Relaxed structures: IrTl on amorphous HfSiO4

The learned potential PET-MAD made the oxide and the electrode by melting and quenching. DFT then relaxed the atoms toward forces of 0.1 eV/Å.

A periodic stack of oxide and electrode (Hf19Ir29O76Si19Tl28), relaxed in r2SCAN:
171
Lattice="10.5 0 0 0 10.5 0 0 0 27.7193" pbc="T T T"
O 6.103 2.101 0.321
O 0.231 0.696 0.362
Si 9.271 1.483 0.477
O 4.969 8.811 0.525
O 1.276 8.699 0.567
Si 6.292 7.876 0.935
O 7.748 8.569 0.878
O 10.122 6.045 1.009
Hf 9.603 7.948 1.039
Hf 5.087 0.533 1.112
O 3.255 6.253 1.151
O 5.207 4.543 1.571
O 3.04 0.567 1.67
O 8.165 4.389 1.876
O 8.672 1.606 1.962
Si 3.769 5.064 2.109
Hf 6.549 3.294 2.178
Hf 1.32 10.01 2.167
O 2.748 3.794 2.268
Si 9.351 5.376 2.272
O 6.452 10.453 2.305
O 9.871 9.469 2.436
O 6.079 7.357 2.461
O 4.941 1.949 2.643
O 8.65 6.829 2.773
Hf 3.07 2.072 3.123
Hf 8.201 10.445 3.248
O 2.125 8.624 3.27
O 10.337 4.928 3.439
O 3.932 5.662 3.587
Si 7.274 7.328 3.563
O 1.257 0.885 3.695
O 6.386 3.77 4.114
O 7.644 8.756 4.147
O 6.948 6.28 4.716
Si 2.021 8.204 4.849
O 8.451 0.892 4.94
O 3.117 1.643 5.093
Si 3.561 5.763 5.146
O 0.702 7.299 5.078
Si 1.803 0.713 5.29
Si 6.337 4.884 5.276
Hf 0.342 5.349 5.296
O 3.301 7.356 5.407
O 2.236 4.9 5.496
O 2.039 9.642 5.619
O 9.583 3.508 5.665
O 4.862 5.183 5.907
O 0.726 1.22 6.355
Hf 9.337 1.62 6.526
O 7.234 4.507 6.558
Tl 5.574 9.785 6.619
Si 8.786 4.268 6.942
O 9.675 5.617 6.952
Tl 8.414 8.164 7.351
Tl 5.029 2.198 7.901
O 8.848 3.028 7.963
Tl 2.719 10.491 8.78
Tl 7.87 0.538 9.173
Tl 2.585 6.434 9.411
Tl 5.363 4.655 9.513
Tl 5.763 8.534 9.526
Tl 0.051 8.255 9.627
Tl 2.55 3.188 10.052
Tl 7.953 6.289 10.096
Tl 0.071 0.907 10.487
Tl 5.133 1.248 11.03
Tl 0.043 4.481 11.248
Ir 4.845 6.619 11.323
Tl 3.404 9.048 11.495
Tl 7.699 3.228 11.758
Ir 7.886 0.473 11.927
Ir 7.039 8.319 12.03
Ir 4.585 3.741 12.243
Ir 2.622 5.544 12.229
Ir 9.597 9.111 12.166
Ir 2.146 1.533 12.267
Ir 0.935 7.338 12.252
Ir 9.004 6.49 12.684
Ir 6.558 5.561 12.981
Ir 10.212 0.965 13.326
Ir 1.484 9.629 13.285
Ir 5.824 10.18 13.289
Ir 4.184 1.6 13.848
Ir 2.325 3.548 13.813
Ir 5.103 7.698 13.772
Ir 0.55 5.5 14.102
Ir 4.249 5.314 14.261
Ir 2.562 7.399 14.263
Ir 8.191 9.86 14.325
Ir 6.056 3.396 14.389
Ir 8.226 2.044 14.466
Ir 8.445 4.648 14.545
Ir 10.221 7.986 14.487
Ir 10.498 3.126 14.693
Ir 7.599 7.281 14.701
Ir 1.871 1.169 14.895
Ir 3.807 9.732 14.863
Ir 6.084 0.979 15.499
Tl 3.957 3.169 16.303
Tl 1.356 9.187 16.325
Tl 5.876 5.844 16.53
Tl 6.329 8.897 16.536
Tl 2.14 5.859 16.601
Tl 9.02 0.365 16.799
Tl 9.284 6.212 16.897
Tl 0.742 2.685 17.244
Tl 7.392 3.182 17.241
Tl 4.021 0.223 17.514
Tl 0.968 0.044 19.107
Tl 3.127 2.805 19.386
O 5.582 6.188 20.16
O 6.614 8.922 20.195
Si 6.399 7.406 20.769
O 7.83 6.891 21.393
O 4.123 0.081 21.486
O 2.483 5.726 21.512
O 9.725 8.822 21.641
O 5.1 3.801 21.68
Hf 4.424 5.691 21.811
O 10.351 6.265 21.814
Hf 5.905 9.866 21.772
Si 9.213 7.354 22.026
O 5.363 7.785 22.047
O 6.561 1.339 22.197
Si 1.146 5.477 22.386
O 1.798 9.821 22.407
O 0.753 3.937 22.548
Si 3.048 0.306 22.651
Si 5.949 2.87 22.656
O 2.521 1.803 22.828
O 10.071 1.179 22.853
O 7.457 3.461 22.992
O 7.274 9.405 23.222
Hf 0.05 9.731 23.177
Hf 8.287 1.778 23.525
O 4.304 5.569 23.777
O 9.046 7.609 23.76
Hf 1.051 2.562 23.908
O 1.387 6.07 23.916
O 5.225 2.599 24.076
O 3.833 10.36 24.063
Si 7.519 8.211 24.283
O 6.717 6.862 24.483
O 0.82 8.7 24.738
O 9.477 2.898 24.79
O 9.534 0.009 25.133
O 7.217 1.167 25.203
O 1.978 3.665 25.194
Hf 2.996 5.332 25.229
O 1.708 0.848 25.321
Hf 0.106 6.842 25.407
Si 3.24 0.233 25.524
O 7.453 9.007 25.711
O 9.509 5.266 25.913
Si 8.097 10.474 25.908
Hf 5.622 2.557 26.028
O 7.25 3.975 26.014
Hf 5.973 5.807 25.974
Si 8.902 3.789 26.06
O 4.603 4.263 26.206
O 4.243 6.845 26.154
O 1.757 6.563 26.449
O 2.789 9.461 26.446
O 4.31 1.017 26.461
Hf 0.707 9.825 26.482
O 9.858 8.214 26.751
O 8.299 0.394 27.426
O 9.292 2.89 27.367
O 6.462 6.622 27.635
Hf 3.141 7.68 27.58

A periodic stack of oxide and electrode (Hf19Ir29O76Si19Tl28), relaxed in r2SCAN:
171
Lattice="10.5 0 0 0 10.5 0 0 0 27.5498" pbc="T T T"
Hf 10.103 4.23 0.037
O 1.605 4.051 0.23
O 5.293 0.356 0.331
O 9.095 0.537 0.395
O 2.718 9.976 0.389
O 4.094 4.848 0.469
O 1.946 7.066 0.475
O 3.521 2.208 0.788
O 7.703 8.254 0.938
Hf 5.923 8.961 0.911
Si 2.993 3.776 0.963
Hf 1.4 8.877 1.276
O 10.126 2.627 1.564
Hf 8.781 6.796 1.638
Si 9.85 1.053 1.73
Hf 5.086 1.548 1.997
O 5.97 3.247 1.972
O 9.775 4.985 2.037
O 0.69 0.225 2.129
O 7.149 5.742 2.214
O 4.924 8.124 2.37
O 6.534 0.068 2.477
O 2.892 3.914 2.569
O 10.202 8.001 2.652
Si 6.613 4.407 2.945
O 8.908 1.034 3.081
O 2.672 9.197 3.161
Hf 9.774 3.619 3.488
O 3.935 1.28 3.632
O 7.848 3.624 3.628
Si 7.662 0.108 3.662
Si 4.099 8.473 3.693
O 1.198 2.376 3.997
Si 2.132 3.749 3.954
O 8.296 9.155 4.029
Hf 1.838 0.34 4.071
O 5.507 4.735 4.095
O 1.002 4.914 4.12
Si 9.821 8.555 4.176
O 3.63 7.146 4.503
O 4.944 9.452 4.636
O 0.319 9.724 4.664
O 6.989 0.834 4.934
O 3.169 3.82 5.151
O 9.806 7.262 5.154
Hf 5.033 0.826 5.391
Si 4.727 4.238 5.423
O 9.599 4.119 5.495
O 2.768 0.045 5.842
Hf 0.22 5.686 5.902
O 5.335 2.847 5.975
Si 3.515 6.77 6.083
O 4.6 5.566 6.389
O 2.027 6.256 6.407
Tl 7.866 2.843 6.881
O 3.789 8.131 6.934
O 4.821 0.076 7.234
Si 3.414 9.716 7.174
Tl 7.154 8.755 8.066
Tl 9.737 0.226 8.235
Tl 0.465 3.63 8.447
Tl 3.557 2.831 8.868
Tl 10.206 7.386 9.305
Tl 2.146 9.767 9.434
Tl 2.367 5.738 10.15
Ir 0.782 1.597 10.223
Tl 5.17 10.109 10.173
Tl 7.814 1.534 10.361
Tl 5.936 4.276 10.596
Ir 10.286 9.746 11.032
Tl 7.319 7.283 11.237
Ir 3.082 1.496 11.283
Tl 9.343 4.666 11.407
Ir 1.817 8.173 11.721
Ir 1.274 3.246 12.143
Ir 5.557 1.762 12.268
Ir 3.669 4.086 12.27
Tl 4.35 7 12.32
Ir 9.915 7.364 12.304
Ir 9.827 1.546 12.356
Tl 6.911 9.994 12.841
Ir 1.55 0 12.895
Ir 1.538 5.802 12.949
Ir 4.1 9.987 12.883
Ir 7.648 2.837 13.146
Ir 9.504 9.682 13.501
Ir 3.463 1.83 13.886
Ir 10.078 3.703 14.105
Ir 5.433 3.894 14.056
Ir 7.771 5.093 14.131
Ir 7.8 7.662 14.196
Ir 1.024 8.166 14.273
Ir 2.279 3.978 14.612
Ir 10.051 6.156 14.725
Ir 8.943 1.416 14.832
Ir 5.649 6.376 14.756
Ir 1.08 1.72 14.909
Ir 5.34 8.914 14.92
Ir 2.766 9.931 15.148
Tl 3.046 6.727 15.314
Tl 5.785 1.401 15.461
Ir 7.761 9.84 15.677
Ir 0.085 10.059 15.854
Tl 8.01 3.671 16.606
Tl 4.265 4.059 16.76
Tl 0.631 4.461 16.931
Tl 9.075 7.525 16.872
Tl 6.081 6.814 17.423
Tl 4.543 9.642 17.543
Tl 2.077 1.433 17.551
Tl 1.556 8.341 17.613
Tl 9.054 0.07 18.113
Tl 6.366 1.696 18.805
Tl 7.697 7.955 19.92
O 0.458 0.973 20.67
O 1.15 8.809 20.855
O 10.37 3.644 21.035
O 5.006 2.824 21.298
O 9.996 6.294 21.344
O 7.852 4.633 21.391
Si 0.625 2.328 21.616
Si 0.596 10.137 21.573
O 2.265 2.548 21.664
Si 9.429 4.81 21.732
O 9.687 9.399 22.144
Si 3.781 2.215 22.177
Hf 6.129 4.185 22.307
Hf 0.67 7.533 22.374
O 3.967 0.634 22.47
O 4.922 5.675 22.571
O 2.695 8.024 22.809
O 10.359 1.819 22.959
O 1.452 10.379 22.972
O 9.668 4.7 23.348
O 1.549 5.789 23.252
O 4.08 3.054 23.578
Hf 3.521 6.443 23.729
Hf 3.383 9.743 23.727
O 7.196 10.483 23.752
O 7.526 7.681 23.924
Hf 8.768 9.236 23.873
O 6.897 3.85 24.048
O 1.378 3.359 24.122
Si 0.59 4.729 24.125
O 10.373 7.881 24.283
O 4.839 8.041 24.278
Hf 0.897 1.455 24.644
Si 6.302 7.71 24.991
O 4.891 0.261 25.142
O 9.661 0.041 25.225
Si 6.507 0.101 25.199
Si 3.762 3.362 25.151
O 3.586 4.991 25.257
O 2.321 10.438 25.254
O 2.458 7.249 25.461
O 0.324 5.222 25.644
O 6.208 6.259 25.727
O 2.684 2.306 25.767
Hf 6.642 4.287 25.905
O 6.75 9.081 25.888
O 5.088 3.03 26.045
O 7.428 1.164 26.06
O 10.141 2.232 26.191
Hf 0.538 7.292 26.193
Si 9.033 1.03 26.397
Hf 3.598 0.734 26.77
O 8.192 3.928 26.981
Hf 3.553 6.484 27.03
O 4.786 7.925 27.227
O 0.179 8.856 27.305
O 9.653 6.313 27.468

A periodic stack of oxide and electrode (Hf19Ir29O76Si19Tl28), relaxed in r2SCAN:
171
Lattice="10.5 0 0 0 10.5 0 0 0 27.1093" pbc="T T T"
O 9.942 1.932 0.182
O 5.382 9.694 0.211
O 5.627 2.859 0.326
Hf 1.306 1.465 0.484
O 2.879 5.535 0.511
Hf 10.354 6.465 0.797
O 1.211 7.866 0.879
O 7.915 9.944 0.997
Si 2.051 9.176 1.123
O 5.159 7.135 1.17
Si 4.958 8.706 1.439
O 8.8 7.329 1.455
O 7.547 2.55 1.812
O 3.407 8.862 1.899
O 1.076 10.31 1.885
Si 5.972 3.239 2.028
Hf 4.045 5.74 2.015
O 1.771 2.497 2.109
O 4.236 3.634 2.186
O 0.119 5.066 2.189
O 6.314 4.871 2.326
Hf 7.999 8.686 2.665
O 5.874 9.147 2.679
O 3.902 1.103 2.774
Si 3.166 2.526 2.875
O 9.778 9.11 3.449
Si 0.304 10.33 3.427
O 10.014 1.222 3.511
O 5.986 2.466 3.546
O 2.891 6.299 3.488
Si 10.241 4.955 3.735
Si 7.137 5.468 3.71
O 7.35 7.041 3.695
Hf 8.177 1.902 3.798
O 8.607 4.667 3.828
O 7.382 0.134 3.927
Hf 5.25 0.235 3.991
O 3.039 3.13 4.375
O 0.331 6.324 4.433
O 1.518 10.186 4.456
O 0.44 3.74 4.587
O 4.061 9.358 4.686
Si 1.936 6.477 4.809
O 6.169 4.952 4.884
Si 1.863 3.651 5.408
Si 2.633 9.442 5.409
O 7.689 2.449 5.624
O 2.127 7.884 5.558
O 4.967 1.219 5.716
Hf 5.83 3.123 5.658
O 2.249 5.201 5.786
O 1.916 2.651 6.65
Tl 8.92 7.308 6.756
O 2.74 10.302 6.769
O 4.695 3.255 7.224
Tl 7.481 10.346 7.151
Hf 3.468 1.63 7.445
Tl 0.243 10.184 8.024
Tl 4.93 8.072 8.547
Tl 10.44 5.056 8.62
Tl 1.732 7.61 8.689
Tl 7.062 5.24 8.75
Tl 9.092 2.241 8.931
Tl 3.329 4.551 9.148
Tl 5.962 1.21 9.477
Tl 8.264 8.493 9.951
Ir 3.175 1.87 10.113
Ir 3.172 9.788 10.359
Ir 0.887 0.791 10.504
Ir 0.967 3.375 10.6
Ir 5.271 5.509 10.86
Ir 7.398 3.425 11.113
Ir 1.069 6.086 11.11
Ir 5.584 8.88 11.126
Ir 3.398 7.235 11.207
Ir 1.13 8.7 11.322
Ir 7.581 6.137 11.623
Ir 4.986 3.137 11.674
Ir 9.469 2.054 11.838
Ir 7.298 0.534 11.9
Ir 4.587 0.598 12.024
Ir 9.631 4.663 12.014
Ir 2.898 4.566 12.145
Ir 9.738 7.348 12.435
Ir 9.668 10.038 12.424
Ir 7.548 8.57 12.832
Ir 1.689 0.338 12.932
Ir 5.387 7.086 12.949
Ir 0.933 3.062 13.215
Ir 3.515 8.968 13.171
Ir 3.346 2.372 13.464
Ir 2.953 6.519 13.848
Tl 7.249 2.519 13.917
Ir 0.488 5.69 13.94
Ir 4.808 4.596 13.956
Ir 1.13 8.367 13.973
Tl 7.429 5.723 14.471
Tl 5.869 10.003 14.577
Tl 10.115 1.271 14.974
Tl 9.126 8.653 15.257
Tl 2.814 10.498 15.484
Tl 2.257 4.127 15.563
Tl 4.817 6.906 15.878
Tl 5.033 2.944 16.107
Tl 9.776 5.013 16.336
Tl 1.689 7.428 16.536
Tl 7.26 8.324 17.724
Tl 5.061 0.117 17.758
Tl 1.989 1.91 17.897
Tl 7.096 5.188 17.868
Tl 3.082 5.289 18.477
Tl 5.293 2.937 19.332
O 1.04 5.461 20.399
O 0.289 8.389 20.403
O 3.123 0.379 20.942
Si 0.347 6.845 20.902
O 9.285 6.442 21.015
O 8.429 9.648 21.02
O 5.737 9.797 21.022
O 0.422 0.281 21.267
O 1.565 2.697 21.426
Si 10.016 9.436 21.427
Si 1.792 1.1 21.583
Si 4.225 9.897 21.683
O 3.671 8.4 21.849
Si 7.07 9.172 21.775
O 6.407 4.759 22.024
Hf 1.145 4.515 22.236
O 7.005 7.577 22.163
O 9.189 3.756 22.256
O 1.224 6.9 22.347
Hf 8.106 5.641 22.352
O 3.086 5.067 22.523
O 7.629 1.607 22.913
O 9.905 8.812 22.929
O 4.414 0.045 23.179
O 2.071 0.98 23.23
O 5.184 2.525 23.23
Hf 4.859 4.41 23.189
Si 8.812 2.579 23.305
O 6.853 9.65 23.345
Hf 3.222 7.248 23.414
O 10.117 1.663 23.607
O 10.069 5.595 23.609
O 4.954 6.333 23.906
Hf 6.085 0.997 23.992
Si 1.083 1.91 24.172
O 1.467 3.483 24.192
Hf 0.28 7.528 24.183
O 1.882 8.806 24.212
O 7.596 6.151 24.314
Hf 6.331 7.817 24.275
O 4.381 8.576 24.735
O 8.459 3.232 24.8
O 2.01 6.322 24.817
Hf 3.101 10.208 24.895
O 4.314 4.019 25.322
Hf 9.024 5.184 25.433
O 1.408 1.133 25.517
O 4.506 1.29 25.522
O 7.182 8.633 25.834
O 9.8 7.066 25.882
O 7.127 0.815 25.951
Hf 2.226 4.712 25.965
Si 4.378 2.71 26.321
O 0.331 4.814 26.497
Si 6.958 9.881 26.829
O 2.848 2.781 26.895
Hf 8.124 2.496 26.96
O 8.168 4.458 27.03
O 2.438 10.091 26.954

A periodic stack of oxide and electrode (Hf19Ir29O76Si19Tl28), relaxed in r2SCAN:
171
Lattice="10.5 0 0 0 10.5 0 0 0 26.9581" pbc="T T T"
O 8.271 2.48 0.08
O 3.035 3.752 0.325
Si 9.764 1.999 0.359
O 9.814 0.36 0.486
O 2.48 0.024 0.646
O 8.959 7.075 0.55
O 0.783 5.075 0.654
Hf 4.035 1.89 0.811
O 5.698 2.952 0.778
Si 7.235 3.187 1.119
O 7.618 4.726 1.252
Hf 0.198 6.839 1.33
O 6.106 7.739 1.382
O 2.611 6.438 1.739
O 10.259 2.605 1.797
O 8.46 9.204 1.769
Hf 1.595 3.657 1.901
O 0.69 9.033 1.883
Si 9.803 10.017 1.894
O 5.214 0.717 2.101
Si 2.243 9.769 2.087
O 2.655 2.075 2.249
Hf 7.679 6.454 2.214
O 3.519 8.85 2.227
O 7.539 2.262 2.547
O 9.567 6.362 2.988
O 9.908 0.441 3.186
Si 6.184 1.439 3.182
Si 2.942 6.184 3.34
Hf 5.136 8.627 3.344
O 2.927 4.531 3.402
O 0.503 4.054 3.623
O 1.995 10.382 3.612
O 6.881 5.347 3.69
Hf 9.591 2.539 3.843
O 4.317 6.887 3.801
O 7.125 7.933 3.805
O 6.757 0.164 4.044
O 5.526 2.538 4.117
O 1.582 6.686 4.086
O 4.28 9.638 4.801
O 8.852 4.135 4.897
Hf 10.467 5.795 4.912
O 9.638 8.551 4.885
Si 2.98 0.05 5.027
O 0.591 1.894 4.97
Hf 2.164 3.393 5.068
Si 7.481 5.026 5.123
Si 8.098 8.057 5.105
Hf 0.112 10.357 5.082
O 3.321 1.597 5.353
O 8.812 0.882 5.464
Si 7.3 0.252 5.628
O 8.284 6.473 5.634
O 1.819 10.005 6.023
Hf 5.215 2.834 6.074
O 3.675 4.091 6.065
O 0.967 4.598 6.068
O 7.408 9.167 6.081
O 6.538 4.34 6.196
O 6.346 1.164 6.492
Tl 3.732 6.413 7.491
Tl 0.343 7.131 7.824
Tl 0.103 2.024 8.55
Tl 4.088 2.533 8.828
Tl 4.203 9.991 9.16
Tl 1.102 9.729 9.437
Tl 5.579 5.093 9.861
Tl 1.476 4.463 9.98
Tl 9.355 6.761 10.402
Tl 6.297 8.136 10.479
Tl 2.947 7.078 10.649
Ir 2.19 1.78 10.687
Tl 8.617 3.386 10.66
Tl 8.944 9.976 11.074
Tl 6.202 0.945 11.354
Ir 4.448 3.035 11.536
Ir 2.873 9.857 11.748
Ir 7.277 5.817 12.105
Ir 0.792 8.366 12.277
Ir 0.612 0.539 12.444
Ir 0.555 5.749 12.412
Ir 0.283 3.064 12.459
Ir 6.768 3.36 12.815
Ir 2.583 4.111 12.836
Ir 4.84 5.409 12.798
Ir 2.972 1.545 13.172
Ir 3.382 7.671 13.331
Ir 6.01 7.675 13.347
Ir 8.976 7.343 13.371
Ir 7.468 9.749 13.412
Ir 4.782 9.912 13.491
Ir 8.948 4.61 13.592
Ir 8.855 1.786 13.965
Ir 4.65 3.262 14.316
Ir 9.941 9.609 14.261
Ir 2.118 9.757 14.331
Ir 6.326 1.26 14.464
Ir 0.963 7.214 14.508
Ir 0.774 4.419 14.699
Ir 0.826 1.7 14.812
Ir 3.108 5.558 14.876
Ir 7.28 3.605 15.285
Ir 3.939 0.917 15.485
Tl 5.769 5.828 15.626
Tl 8.926 6.807 16.11
Tl 4.028 8.456 16.172
Tl 8.034 10.338 16.256
Tl 2.644 3.152 16.596
Tl 9.605 3.181 16.646
Tl 0.75 9.99 16.777
Tl 1.393 6.08 17.145
Tl 5.941 2.202 17.248
Tl 3.597 0.53 18.312
Tl 7.477 4.962 18.393
Tl 4.014 5.08 18.691
Tl 0.541 1.9 19.038
Tl 2.398 8.303 19.27
O 9.662 8.27 19.999
O 7.407 9.751 20.505
O 5.86 1.335 20.667
O 3.939 3.171 20.806
Si 8.871 9.35 20.955
O 10.096 5.868 21.349
Si 10.216 7.439 21.326
Si 6.265 10.469 21.419
O 9.82 0.011 21.501
Si 5.296 2.621 21.482
O 0.889 3.259 21.546
O 4.996 9.445 21.517
O 6.468 3.696 21.772
O 0.993 8.208 21.914
O 2.252 0.681 22.161
O 8.894 8.155 22.223
Hf 2.603 2.628 22.256
O 2.412 5.107 22.573
O 3.785 7.421 22.729
Hf 0.368 4.704 22.775
Hf 0.818 10.103 22.777
O 6.792 0.27 22.916
Si 4.875 8.611 22.906
O 4.701 2.171 22.98
O 6.295 7.949 23.239
Si 3.461 5.985 23.396
Hf 6.479 4.231 23.664
O 4.756 5.185 23.867
O 7.911 5.528 23.882
O 9.844 3.449 23.96
Hf 8.014 7.448 24
O 1.849 3.025 24.139
O 0.127 6.553 24.082
O 4.412 9.675 24.082
O 0.252 0.861 24.219
O 1.656 8.919 24.514
Hf 5.863 0.953 24.569
Si 0.406 2.416 24.61
O 6.638 2.711 24.834
O 2.63 6.387 24.814
Si 1.214 7.372 24.909
O 9.074 8.691 25.168
Hf 3.169 9.772 25.736
O 4.129 1.041 25.873
O 6.742 7.57 25.876
O 6.818 10.426 25.99
O 0.352 2.476 26.253
O 1.283 7.387 26.536
O 4.226 8.376 26.508
Hf 7.97 9.027 26.705
Hf 2.848 5.67 26.846
O 4.803 5.91 26.84
Si 5.454 7.369 26.864

A periodic stack of oxide and electrode (Hf19Ir29O76Si19Tl28), relaxed in r2SCAN:
171
Lattice="10.5 0 0 0 10.5 0 0 0 28.1173" pbc="T T T"
O 1.367 9.102 0.065
O 10.22 2.184 0.202
Hf 8.297 5.362 0.151
O 4.414 7.646 0.388
O 6.948 3.981 0.542
Si 5.654 3.078 0.85
O 4.244 3.991 0.965
O 9.35 9.848 1.149
Hf 0.858 5.961 1.443
O 2.985 5.944 1.642
O 7.511 6.634 1.673
Si 1.616 9.177 1.68
Hf 9.895 1.214 1.819
Hf 7.758 8.626 1.839
O 9.634 5.036 1.909
Si 4.544 8.247 1.966
O 5.899 9.172 1.974
O 3.146 9.051 2.132
O 1.678 3.902 2.222
Si 3.223 4.431 2.227
O 0.703 7.925 2.21
O 1.078 0.082 2.346
O 5.752 2.353 2.272
O 8.098 1.315 2.562
O 4.727 7.222 3.177
Si 7.003 2.248 3.319
O 8.762 7.937 3.507
O 0.075 2.116 3.592
O 7.571 3.751 3.574
O 3.957 4.176 3.609
Hf 7.905 5.708 3.571
O 1.215 5.98 3.563
Hf 0.421 4.153 3.962
O 3.201 1.202 4.291
Hf 0.049 7.463 4.302
Hf 1.39 0.716 4.352
O 1.433 9.109 4.532
O 6.487 1.486 4.637
O 9.562 5.551 4.683
O 6.714 6.358 4.928
O 1.871 3.789 5.202
Si 3.475 4.173 5.203
Hf 4.973 7.16 5.183
O 4.499 9.32 5.177
Hf 4.752 1.158 5.493
O 3.762 5.681 5.69
O 4.324 3.044 5.972
O 0.868 0.264 6.249
Si 1.231 9.171 6.226
O 0.12 8.001 6.26
Si 4.191 9.221 6.813
O 2.594 8.864 7.024
O 5.067 7.912 7.133
O 4.568 0.227 7.272
Tl 10.021 2.737 7.842
Tl 5.833 4.736 8.288
Tl 7.564 8.626 8.882
Tl 7.26 1.465 8.954
Tl 1.549 4.47 9.629
Tl 4.011 2.628 9.932
Tl 4.001 6.592 10.24
Tl 0.119 7.815 10.271
Tl 2.393 10.212 10.341
Tl 9.997 1.42 10.826
Tl 6.561 3.684 11.312
Tl 9.384 4.871 11.271
Tl 6.044 10.382 11.352
Tl 6.998 7.212 11.721
Ir 1.816 2.856 12.025
Ir 2.374 7.972 12.245
Ir 2.164 5.424 12.28
Ir 3.824 1.232 12.39
Ir 0.036 9.534 12.574
Ir 8.341 0.528 13.012
Ir 4.021 3.783 13.085
Ir 4.417 6.421 13.065
Ir 0.134 6.828 13.108
Ir 4.474 9.039 13.339
Ir 8.465 3.147 13.538
Ir 2.202 10.189 13.492
Ir 0.238 1.579 13.587
Ir 6.106 2.008 13.563
Ir 0.344 4.296 13.795
Ir 8.669 8.477 13.94
Ir 6.308 4.734 13.966
Ir 8.595 5.845 14.308
Ir 6.389 7.351 14.514
Ir 6.572 9.99 14.461
Ir 2.312 2.812 14.894
Ir 4.12 0.833 14.962
Ir 9.152 0.334 15.481
Tl 2.876 5.641 15.472
Tl 0.581 8.396 15.495
Ir 4.862 3.287 15.561
Ir 1.433 0.545 15.844
Ir 10.273 2.69 15.869
Ir 7.694 3.749 15.998
Ir 6.503 1.382 16.092
Tl 4.212 8.553 16.109
Tl 10.105 5.573 16.614
Tl 6.137 5.884 16.921
Tl 7.752 8.884 16.961
Ir 8.445 1.813 17.543
Tl 2.089 3.16 17.712
Tl 4.054 0.618 17.869
Tl 0.222 0.469 18.325
Tl 5.804 3.168 18.441
Tl 2.046 8.279 18.436
Tl 9.425 3.884 19.129
Tl 5.528 7.99 19.239
Tl 7.379 0.43 19.696
O 10.025 8.795 20.781
O 8.082 6.736 21.044
O 5.277 5.205 21.06
O 2.062 0.472 21.46
Si 9.365 7.57 21.601
Hf 0.192 10.452 21.689
O 3.883 2.408 21.853
O 9.555 1.525 22.047
O 7.853 3.634 22.015
O 0.028 6.517 21.986
Hf 6.992 5.39 22.055
Hf 3.949 4.329 22.174
O 2.209 5.16 22.18
Si 3.201 1.059 22.435
O 10.419 3.938 22.64
Si 9.156 2.946 22.685
Si 0.73 5.331 22.8
O 4.332 10.46 22.809
O 8.885 8.344 22.972
O 6.293 8.263 23.414
O 0.506 9.843 23.537
O 5.365 4.995 23.579
O 7.78 6.104 23.779
O 2.476 1.437 23.866
Si 7.737 7.7 23.887
O 6.993 0.702 24.179
Hf 5.545 9.91 24.192
O 8.731 2.726 24.29
O 3.511 3.702 24.409
O 0.835 5.667 24.387
Si 7.384 2.031 24.996
Si 2.486 2.54 25.022
Si 5.016 4.21 24.961
O 6.087 3.008 25.07
Si 0.798 9.572 25.071
O 0.993 2.97 25.364
O 7.965 8.248 25.422
O 2.372 9.564 25.422
O 0.232 8.116 25.707
O 4.756 0.232 25.874
O 10.406 0.013 26.129
O 5.46 8.368 26.127
Hf 0.695 6.165 26.243
O 4.74 4.95 26.346
Hf 9.866 2.626 26.448
O 8.028 1.819 26.45
O 3.159 2.198 26.455
O 2.662 7.077 26.52
Si 6.93 7.877 26.637
O 9.575 4.6 26.799
Hf 3.562 8.97 26.871
O 7.083 6.339 27.045
Si 4.243 1.187 27.083
Hf 9.88 9.013 27.444
Hf 3.641 5.842 27.743
O 5.409 2.034 27.781
O 1.676 5.172 27.757
O 7.726 8.703 27.83
O 10.047 6.924 27.968
O 3.604 0.08 28.055
